Relaxed point defects in Pd3Ta (P63/mmc)

Each is one defect in a periodic cell, named by the atoms that it adds and removes. Nearby atoms may have rearranged, and its site needn't be the most stable one. Unless it was free, the lattice is the bulk crystal's, which may come from another functional.

One Pd vacancy (Pd35Ta12), relaxed in LDA:
47
Lattice="0 -9.4063 0 -8.1461 4.7032 0 13.5769 -23.5158 -9.1518" pbc="T T T"
Pd 9.47 -27.37 -8.01
Ta 5.476 -25.072 -8.008
Ta 10.816 -25.072 -8.008
Pd 4.079 -22.719 -8.008
Pd 6.787 -22.741 -8.007
Pd 9.505 -22.741 -8.009
Pd 5.419 -20.382 -8.006
Ta 8.146 -20.372 -8.008
Pd 10.874 -20.382 -8.01
Pd 4.067 -18.015 -8.008
Pd 6.822 -17.964 -8.006
Pd 1.335 -19.629 -5.76
Pd 6.808 -14.926 -5.759
Ta 5.434 -21.95 -5.723
Pd 8.147 -21.945 -5.733
Pd 4.056 -19.601 -5.723
Pd 6.798 -19.606 -5.721
Ta 2.712 -17.247 -5.726
Pd 5.434 -17.234 -5.723
Ta 8.146 -17.233 -5.739
Pd 1.35 -14.901 -5.724
Pd 4.09 -14.898 -5.725
Pd 2.712 -12.53 -5.725
Pd 2.716 -15.682 -3.435
Pd -1.343 -13.316 -3.432
Pd 1.342 -13.319 -3.431
Pd 4.084 -13.323 -3.43
Ta -2.715 -10.97 -3.432
Pd -0.001 -10.979 -3.429
Ta 2.712 -10.973 -3.438
Pd -1.368 -8.619 -3.434
Pd 1.373 -8.616 -3.433
Pd 4.058 -8.613 -3.432
Pd -2.715 -6.282 -3.432
Ta 0.004 -6.27 -3.425
Pd -1.375 -10.195 -1.139
Pd 1.366 -10.198 -1.14
Pd -5.432 -7.836 -1.131
Ta -2.719 -7.841 -1.141
Pd 0.004 -7.827 -1.138
Pd -4.082 -5.496 -1.143
Pd -1.341 -5.492 -1.141
Pd 1.38 -5.52 -1.104
Ta -5.43 -3.124 -1.125
Pd -2.718 -3.124 -1.141
Ta 0.003 -3.137 -1.138
Pd -4.093 -0.817 -1.105
